Relaxed point defects in CdZn4Te4Se (Imm2)

Each is one defect in a periodic cell, named by the atoms that it adds and removes. Nearby atoms may have rearranged, and its site needn't be the most stable one. Unless it was free, the lattice is the bulk crystal's, which may come from another functional.

Ge in place of one Te atom (Cd5GeSe5Te19Zn20, charge +2), relaxed in r2SCAN+rVV10:
50
Lattice="-8.6075 0 6.0972 2.1519 10.7086 3.0486 -4.3038 0 -12.1944" pbc="T T T"
Te -4.29 2.337 -10.51
Zn -6.409 2.036 -9.01
Te -6.379 4.145 -7.405
Te -2.136 8.512 -7.445
Cd -4.358 0.018 -6.113
Cd -12.836 0.063 -6.043
Zn -8.528 4.255 -5.877
Zn -4.217 4.383 -5.902
Zn -4.271 8.606 -5.92
Se -4.299 10.688 -4.653
Se -8.586 10.661 -4.588
Te -4.294 2.216 -4.398
Te -4.261 6.487 -4.375
Te -8.601 2.149 -4.341
Te -8.4 6.377 -4.331
Cd -6.415 10.697 -3.062
Zn -10.68 6.47 -2.959
Zn -10.782 2.112 -2.87
Zn -6.429 2.091 -2.885
Zn -2.117 6.344 -2.908
Zn -2.211 2.11 -2.84
Zn -6.317 6.296 -2.756
Se -6.465 0.005 -1.554
Se -2.158 0.093 -1.44
Te -10.744 4.298 -1.392
Te -6.436 4.167 -1.266
Te -2.211 4.259 -1.347
Te -6.449 8.486 -1.337
Te -2.241 8.479 -1.34
Cd -8.67 0.308 -0.215
Zn -0.171 9.23 -0.125
Cd -4.372 0.053 0.026
Zn -0.073 4.439 0.052
Zn -8.63 4.325 0.179
Zn -4.31 4.323 0.239
Zn -8.588 8.605 0.154
Zn -4.367 8.667 0.197
Ge 0.89 6.373 1.106
Se -8.678 10.692 1.456
Te -8.591 6.466 1.711
Te -4.343 6.499 1.73
Te -8.64 2.178 1.782
Te -4.285 2.214 1.766
Zn -6.44 1.965 3.21
Zn -6.503 6.231 3.242
Zn -2.607 6.311 3.592
Te -6.387 4.108 4.78
Te -2.139 8.53 4.763
Te -6.593 8.052 5.266
Zn -4.203 8.554 6.422

Ge in place of one Te atom (Cd5GeSe5Te19Zn20, charge +4), relaxed in r2SCAN+rVV10:
50
Lattice="-8.6075 0 6.0972 2.1519 10.7086 3.0486 -4.3038 0 -12.1944" pbc="T T T"
Cd -4.313 0.032 -12.154
Te -4.308 2.213 -10.378
Zn -6.508 2.04 -8.949
Se -10.756 0.051 -7.555
Te -2.193 4.132 -7.366
Te -6.415 4.182 -7.402
Te -2.219 8.537 -7.41
Cd -8.543 0.008 -6.085
Cd -4.375 0.008 -6.087
Zn -4.334 8.605 -5.853
Zn -8.504 4.216 -5.85
Zn -4.31 4.358 -5.821
Se -4.315 10.693 -4.627
Te -4.342 2.198 -4.364
Te -8.58 6.501 -4.417
Te -8.62 2.163 -4.322
Te -4.311 6.481 -4.34
Zn -6.455 2.074 -2.858
Zn -2.143 6.39 -2.864
Zn -10.737 2.017 -2.84
Zn -2.263 2.109 -2.819
Zn -6.247 6.335 -2.639
Zn -10.258 6.327 -2.404
Se -6.49 0.007 -1.548
Se -2.188 0.081 -1.453
Te -6.504 4.175 -1.277
Te -2.248 4.275 -1.332
Te -6.514 8.524 -1.312
Te -2.227 8.49 -1.306
Zn -0.064 3.78 -0.157
Zn -0.108 9.235 -0.163
Cd -8.656 0.202 -0.133
Cd -4.394 0.041 0.009
Zn -8.639 4.312 0.232
Zn -4.371 4.334 0.225
Zn -8.652 8.645 0.18
Zn -4.376 8.695 0.182
Se -8.677 10.673 1.52
Te -4.31 2.228 1.746
Te -8.677 6.485 1.687
Te -4.336 6.512 1.676
Te -8.69 2.187 1.8
Zn -6.474 1.842 3.058
Zn -6.523 6.393 3.079
Zn -2.683 6.347 3.603
Te -6.399 4.29 4.75
Te -2.139 8.544 4.776
Te -6.458 8.461 4.862
Zn -4.216 8.792 6.326
Ge -6.851 6.33 6.643

Ge in place of one Te atom (Cd5GeSe5Te19Zn20, charge +3, atomic moments summing to 0.6 μB), relaxed in r2SCAN+rVV10:
50
Lattice="-8.6075 0 6.0972 2.1519 10.7086 3.0486 -4.3038 0 -12.1944" pbc="T T T"
Te -4.282 2.212 -10.462
Zn -6.443 2.034 -8.983
Te -2.192 8.406 -7.539
Te -6.347 4.174 -7.438
Cd -4.361 0.03 -6.115
Zn -4.223 4.39 -5.891
Zn -4.288 8.597 -5.948
Zn -8.424 4.278 -5.845
Se -4.289 10.675 -4.672
Se -8.583 10.689 -4.55
Te -8.586 2.158 -4.359
Te -4.312 2.228 -4.404
Te -8.321 6.439 -4.365
Te -4.247 6.499 -4.376
Cd -6.381 10.697 -3.064
Cd -10.724 10.694 -3.024
Zn -10.736 2.038 -2.872
Zn -6.43 2.099 -2.882
Zn -10.477 6.267 -2.91
Zn -2.111 6.394 -2.886
Zn -2.243 2.125 -2.846
Zn -6.267 6.329 -2.725
Se -6.47 0.036 -1.537
Se -2.195 0.139 -1.424
Te -10.733 4.196 -1.361
Te -6.447 4.183 -1.277
Te -2.253 4.284 -1.35
Te -6.46 8.509 -1.323
Te -2.247 8.513 -1.326
Cd -8.681 0.314 -0.218
Zn -0.188 9.252 -0.088
Zn -0.142 4.135 0.037
Cd -4.397 0.113 0.06
Zn -8.642 8.587 0.1
Zn -8.604 4.323 0.198
Zn -4.349 4.364 0.246
Zn -4.377 8.713 0.204
Se -8.684 10.645 1.451
Te -8.616 6.476 1.699
Te -4.348 6.537 1.714
Te -8.657 2.185 1.799
Te -4.322 2.282 1.816
Zn -6.48 1.942 3.219
Zn -6.505 6.325 3.191
Zn -2.616 6.344 3.569
Te -2.149 8.56 4.743
Te -6.36 4.245 4.849
Te -6.586 8.14 5.216
Zn -4.198 8.631 6.385
Ge -7.4 6.13 6.925

Ge in place of one Te atom (Cd10GeSe10Te39Zn40, charge -2), relaxed in r2SCAN+rVV10:
100
Lattice="2.1519 -10.7086 9.1458 8.6075 0 -12.1944 6.4557 10.7086 9.1458" pbc="T T T"
Se 6.46 0.009 -7.667
Te 10.772 4.252 -7.419
Cd 4.319 0.002 -6.099
Cd 8.602 -0.014 -6.083
Zn 8.615 -4.335 -5.841
Te 8.62 2.212 -4.362
Te 12.918 6.487 -4.368
Te 8.651 -6.483 -4.343
Te 8.645 -2.189 -4.344
Cd 10.768 -10.679 -3.015
Zn 6.49 -2.101 -2.854
Zn 10.759 6.365 -2.857
Zn 6.473 2.061 -2.849
Zn 10.773 2.073 -2.848
Zn 10.778 -6.103 -2.695
Zn 10.768 -2.273 -2.656
Se 10.763 0.007 -1.581
Se 2.159 0.002 -1.544
Se 6.473 -0.011 -1.544
Te 10.779 -8.456 -1.338
Te 6.483 -4.222 -1.286
Ge 10.77 -4.202 -1.315
Te 6.461 4.223 -1.313
Te 10.766 4.241 -1.316
Te 15.081 8.495 -1.318
Zn 8.853 -4.356 0.035
Zn 12.684 -4.372 0.031
Cd 12.875 -0.055 0.004
Cd 4.319 0.016 0.01
Cd 8.652 -0.044 0.008
Zn 8.655 -8.607 0.183
Zn 4.324 -4.343 0.182
Zn 8.611 4.341 0.206
Zn 12.916 4.343 0.206
Zn 12.93 8.637 0.192
Te 4.311 -6.478 1.737
Te 8.607 -6.458 1.714
Te 12.925 -2.259 1.722
Te 4.314 -2.204 1.737
Te 8.609 -2.249 1.724
Te 4.298 2.226 1.742
Te 8.615 2.199 1.73
Te 12.917 2.191 1.717
Te 8.622 6.484 1.732
Te 12.933 6.481 1.735
Zn 6.488 -6.368 3.244
Zn 10.759 -6.368 3.223
Zn 6.491 -2.059 3.235
Zn 10.767 -2.074 3.196
Zn 15.043 -2.056 3.226
Zn 6.459 2.082 3.234
Zn 10.774 2.079 3.237
Zn 6.445 6.37 3.23
Zn 10.776 6.362 3.242
Zn 2.169 -2.078 3.256
Zn 2.128 2.093 3.261
Zn 15.054 2.108 3.257
Se 10.771 0 4.538
Se 15.082 0.012 4.549
Se 2.154 0.001 4.551
Se 6.455 0.017 4.55
Te 6.462 -8.508 4.789
Te 2.162 -4.227 4.807
Te 6.459 -4.225 4.779
Te 10.764 -4.226 4.772
Te 6.46 4.236 4.778
Te 10.776 4.231 4.784
Te 10.772 8.501 4.782
Cd 4.305 -0.022 6.116
Cd 8.615 -0.004 6.091
Cd 12.922 0.018 6.096
Zn 4.312 -8.611 6.309
Zn 8.611 -4.353 6.294
Zn 4.328 -4.34 6.341
Zn 4.292 4.341 6.295
Zn 8.614 4.346 6.29
Zn 12.952 4.391 6.293
Zn 8.621 8.648 6.281
Te 4.285 -6.486 7.845
Te 4.282 -2.199 7.846
Te 8.611 -2.209 7.83
Te 12.925 -2.199 7.825
Te 4.322 2.209 7.837
Te 8.62 2.207 7.832
Te 12.932 2.23 7.826
Te 8.611 6.485 7.825
Zn 6.439 -6.335 9.339
Zn 6.436 -2.102 9.328
Zn 10.766 -2.075 9.328
Zn 6.466 2.061 9.343
Zn 10.786 2.082 9.331
Zn 6.459 6.356 9.34
Se 6.45 -0.014 10.645
Se 10.763 0.002 10.64
Te 6.445 -4.226 10.897
Te 6.467 4.222 10.88
Cd 8.598 0 12.194
Zn 8.616 4.355 12.41
Te 8.613 -2.206 13.931
Te 8.611 2.208 13.934

Ge in place of one Te atom (Cd10GeSe10Te39Zn40, atomic moments summing to 1.2 μB), relaxed in r2SCAN+rVV10:
100
Lattice="2.1519 -10.7086 9.1458 8.6075 0 -12.1944 6.4557 10.7086 9.1458" pbc="T T T"
Se 6.46 -0.014 -7.629
Te 10.727 4.316 -7.483
Cd 8.623 -0.033 -6.067
Zn 8.598 -4.333 -5.9
Te 8.565 -6.478 -4.387
Te 8.599 2.211 -4.379
Te 12.906 6.489 -4.381
Te 8.655 -2.245 -4.298
Cd 10.75 -10.677 -3.056
Zn 6.452 -2.089 -2.867
Zn 6.446 2.077 -2.868
Zn 10.754 2.061 -2.881
Zn 10.757 6.359 -2.861
Zn 10.606 -6.261 -2.751
Zn 10.83 -2.144 -2.761
Se 2.144 0.022 -1.563
Se 6.455 -0.003 -1.572
Se 10.764 -0.007 -1.556
Te 10.743 -8.476 -1.306
Te 6.425 -4.245 -1.338
Ge 10.786 -4.244 -1.297
Te 6.444 4.23 -1.324
Te 10.757 4.22 -1.333
Te 15.069 8.526 -1.327
Zn 8.679 -4.455 0.005
Zn 12.819 -4.21 0.045
Cd 4.302 0.018 -0.014
Cd 8.603 -0.017 -0.001
Cd 12.912 0.013 0.004
Zn 8.594 -8.655 0.199
Zn 4.283 -4.341 0.19
Zn 8.606 4.351 0.184
Zn 12.906 4.356 0.192
Zn 12.915 8.64 0.176
Te 8.646 -2.293 1.632
Te 4.287 -6.475 1.723
Te 8.595 -6.485 1.71
Te 4.312 -2.199 1.71
Te 12.921 -2.186 1.732
Te 4.287 2.223 1.722
Te 8.594 2.203 1.711
Te 12.899 2.224 1.725
Te 8.607 6.485 1.715
Te 12.91 6.496 1.723
Cd 6.44 -10.69 3.051
Zn 6.443 -6.351 3.238
Zn 10.757 -6.358 3.22
Zn 2.17 -2.054 3.227
Zn 6.49 -2.098 3.177
Zn 10.746 -2.086 3.205
Zn 15.066 -2.065 3.228
Zn 6.443 2.067 3.217
Zn 10.741 2.072 3.216
Zn 15.048 2.076 3.225
Zn 6.461 6.363 3.242
Zn 10.752 6.365 3.235
Zn 2.144 2.114 3.252
Se 2.149 0.018 4.539
Se 6.46 -0.024 4.503
Se 10.746 -0.007 4.511
Se 15.057 0.01 4.536
Te 6.432 -8.48 4.791
Te 2.15 -4.209 4.774
Te 6.447 -4.218 4.772
Te 10.753 -4.23 4.769
Te 6.439 4.224 4.765
Te 10.722 4.225 4.762
Te 10.761 8.507 4.766
Cd 4.311 -0.009 6.084
Cd 8.603 0.009 6.074
Cd 12.892 -0.002 6.078
Zn 4.282 -8.587 6.318
Zn 4.295 -4.347 6.307
Zn 8.602 -4.345 6.291
Zn 12.87 4.338 6.274
Zn 4.265 4.373 6.252
Zn 8.581 4.356 6.297
Zn 8.608 8.657 6.269
Te 4.318 -2.211 7.844
Te 8.613 -2.195 7.811
Te 12.914 -2.205 7.815
Te 4.286 2.224 7.792
Te 8.591 2.211 7.816
Te 12.901 2.2 7.819
Te 8.592 6.502 7.813
Te 4.227 -6.436 7.895
Zn 6.436 -6.339 9.335
Zn 6.48 -2.063 9.339
Zn 10.761 -2.069 9.32
Zn 6.435 2.088 9.317
Zn 10.743 2.082 9.321
Zn 6.442 6.379 9.336
Se 6.448 0.021 10.629
Se 10.754 0.008 10.627
Te 6.474 -4.209 10.87
Te 6.444 4.241 10.864
Cd 8.603 0.014 12.186
Zn 8.591 4.356 12.395
Te 8.609 -2.199 13.913
Te 8.6 2.22 13.929

Ge in place of one Te atom (Cd10GeSe10Te39Zn40, charge -1, atomic moments summing to 0.6 μB), relaxed in r2SCAN+rVV10:
100
Lattice="2.1519 -10.7086 9.1458 8.6075 0 -12.1944 6.4557 10.7086 9.1458" pbc="T T T"
Se 6.434 -0.011 -7.633
Te 10.757 4.256 -7.428
Cd 8.604 -0.009 -6.087
Zn 8.617 -4.328 -5.838
Te 8.598 2.225 -4.371
Te 12.905 6.486 -4.366
Te 8.618 -6.468 -4.314
Te 8.639 -2.188 -4.331
Cd 10.748 -10.705 -3.038
Zn 6.465 -2.073 -2.888
Zn 6.453 2.074 -2.857
Zn 10.756 2.103 -2.863
Zn 10.749 6.37 -2.855
Zn 10.673 -6.238 -2.586
Zn 10.715 -2.16 -2.607
Se 2.144 0.013 -1.55
Se 6.453 -0.004 -1.555
Se 10.755 0.069 -1.543
Te 10.75 -8.526 -1.277
Te 6.421 -4.225 -1.34
Ge 10.811 -4.155 -1.304
Te 6.446 4.227 -1.314
Te 10.754 4.249 -1.313
Te 15.062 8.496 -1.304
Zn 8.722 -4.424 -0.053
Zn 12.787 -4.379 0.003
Cd 4.303 0.009 0.003
Cd 8.612 -0.029 0.011
Cd 12.892 -0.026 0.023
Zn 8.594 -8.643 0.213
Zn 4.296 -4.344 0.19
Zn 8.597 4.345 0.204
Zn 12.897 4.348 0.218
Zn 12.906 8.623 0.206
Te 4.289 -6.476 1.735
Te 8.598 -6.461 1.698
Te 8.631 -2.294 1.654
Te 12.913 -2.263 1.695
Te 4.303 -2.208 1.731
Te 4.296 2.218 1.732
Te 8.595 2.2 1.728
Te 12.914 2.206 1.743
Te 8.616 6.482 1.73
Te 12.928 6.479 1.756
Cd 6.433 -10.689 3.065
Zn 6.46 -6.354 3.242
Zn 10.751 -6.356 3.221
Zn 6.493 -2.093 3.196
Zn 10.763 -2.084 3.182
Zn 15.035 -2.075 3.215
Zn 6.446 2.072 3.234
Zn 10.751 2.071 3.225
Zn 6.458 6.361 3.24
Zn 10.76 6.36 3.246
Zn 2.157 -2.084 3.255
Zn 2.153 2.085 3.271
Zn 15.052 2.104 3.281
Se 6.456 -0.017 4.521
Se 10.752 -0.013 4.517
Se 15.055 -0.003 4.541
Se 2.159 -0.006 4.553
Te 6.431 -8.483 4.805
Te 2.155 -4.23 4.802
Te 6.44 -4.221 4.788
Te 10.751 -4.221 4.771
Te 6.446 4.228 4.78
Te 10.734 4.221 4.776
Te 10.748 8.505 4.773
Cd 4.314 -0.046 6.118
Cd 8.604 -0.004 6.08
Cd 12.895 0.002 6.09
Zn 4.277 -8.581 6.338
Zn 8.603 -4.35 6.294
Zn 4.279 4.35 6.291
Zn 8.587 4.346 6.305
Zn 12.889 4.351 6.289
Zn 8.602 8.649 6.284
Zn 4.303 -4.329 6.352
Te 8.601 -2.203 7.82
Te 12.909 -2.199 7.831
Te 4.299 2.209 7.818
Te 8.589 2.201 7.83
Te 12.897 2.206 7.829
Te 8.59 6.489 7.827
Te 4.223 -6.445 7.911
Te 4.242 -2.207 7.895
Zn 6.429 -6.339 9.341
Zn 6.434 -2.083 9.322
Zn 10.75 -2.077 9.329
Zn 6.431 2.07 9.339
Zn 10.742 2.078 9.333
Zn 6.441 6.362 9.349
Se 6.442 -0.003 10.644
Se 10.744 0.002 10.64
Te 6.486 -4.219 10.877
Te 6.439 4.226 10.883
Cd 8.589 0.007 12.202
Zn 8.591 4.352 12.408
Te 8.605 -2.207 13.928
Te 8.594 2.215 13.946

Ge in place of one Te atom (Cd10GeSe10Te39Zn40, charge +1, atomic moments summing to 0.6 μB), relaxed in r2SCAN+rVV10:
100
Lattice="2.1519 -10.7086 9.1458 8.6075 0 -12.1944 6.4557 10.7086 9.1458" pbc="T T T"
Se 6.443 -0.022 -7.641
Te 10.762 4.238 -7.4
Cd 8.593 -0.017 -6.096
Zn 8.612 -4.381 -5.948
Te 8.556 -6.497 -4.399
Te 8.607 2.189 -4.361
Te 12.905 6.483 -4.371
Te 8.569 -2.266 -4.342
Zn 10.769 -1.624 -3.204
Zn 10.668 -6.36 -2.9
Zn 6.442 2.072 -2.867
Zn 10.769 2.11 -2.859
Zn 10.757 6.362 -2.858
Zn 6.399 -2.082 -2.819
Se 2.141 0.008 -1.554
Se 6.43 0.003 -1.558
Se 10.758 0.035 -1.507
Te 10.753 -8.452 -1.269
Te 6.402 -4.258 -1.333
Te 6.446 4.218 -1.316
Te 10.758 4.239 -1.318
Te 15.064 8.538 -1.325
Ge 10.778 -4.747 -1.005
Cd 4.285 0.005 0.008
Cd 8.547 -0.023 0.022
Cd 12.969 -0.015 0.022
Zn 8.587 -4.445 0.074
Zn 12.869 -4.351 0.106
Zn 8.57 -8.661 0.206
Zn 4.271 -4.364 0.215
Zn 8.604 4.347 0.193
Zn 12.912 4.344 0.195
Zn 12.905 8.627 0.171
Te 4.292 -6.494 1.737
Te 8.603 -6.504 1.737
Te 8.634 -2.292 1.651
Te 4.307 -2.216 1.72
Te 12.906 -2.245 1.704
Te 4.291 2.211 1.735
Te 8.595 2.202 1.717
Te 12.897 2.208 1.725
Te 8.608 6.476 1.727
Te 12.902 6.483 1.722
Zn 2.16 -2.071 3.222
Zn 6.476 -2.099 3.187
Zn 10.75 -2.097 3.209
Zn 15.055 -2.09 3.216
Zn 15.054 2.041 3.208
Zn 6.449 2.066 3.225
Zn 10.741 2.06 3.222
Zn 10.751 6.354 3.247
Zn 10.761 -6.371 3.26
Zn 6.433 -6.35 3.255
Zn 2.172 2.08 3.28
Zn 6.467 6.348 3.253
Se 6.477 -0.027 4.503
Se 10.748 -0.02 4.511
Se 15.05 -0.012 4.531
Se 2.154 -0.014 4.558
Te 6.443 -8.494 4.78
Te 2.152 -4.223 4.758
Te 6.452 -4.219 4.778
Te 10.753 -4.233 4.776
Te 6.452 4.212 4.777
Te 10.728 4.212 4.764
Te 10.741 8.495 4.783
Cd 4.342 0.001 6.071
Cd 8.611 0 6.083
Cd 12.889 -0.014 6.08
Cd 17.199 0.028 6.079
Zn 4.283 -8.637 6.286
Zn 4.283 -4.383 6.268
Zn 8.604 -4.361 6.298
Zn 4.314 4.35 6.299
Zn 8.589 4.346 6.304
Zn 12.863 4.317 6.282
Zn 8.586 8.628 6.294
Te 4.348 -2.241 7.831
Te 8.612 -2.21 7.813
Te 12.907 -2.21 7.818
Te 4.31 2.197 7.821
Te 8.602 2.203 7.819
Te 12.896 2.188 7.823
Te 8.593 6.481 7.829
Te 4.272 -6.47 7.854
Zn 10.759 -2.085 9.326
Zn 6.466 2.088 9.332
Zn 10.742 2.068 9.332
Zn 6.441 6.383 9.337
Zn 6.451 -6.354 9.351
Zn 6.51 -2.072 9.367
Se 6.474 0.014 10.634
Se 10.756 -0.008 10.628
Te 6.478 -4.227 10.884
Te 6.446 4.245 10.866
Cd 8.623 -0.009 12.198
Cd 12.888 -0.005 12.2
Zn 8.591 4.341 12.389
Te 8.606 -2.216 13.922
Te 8.6 2.21 13.922
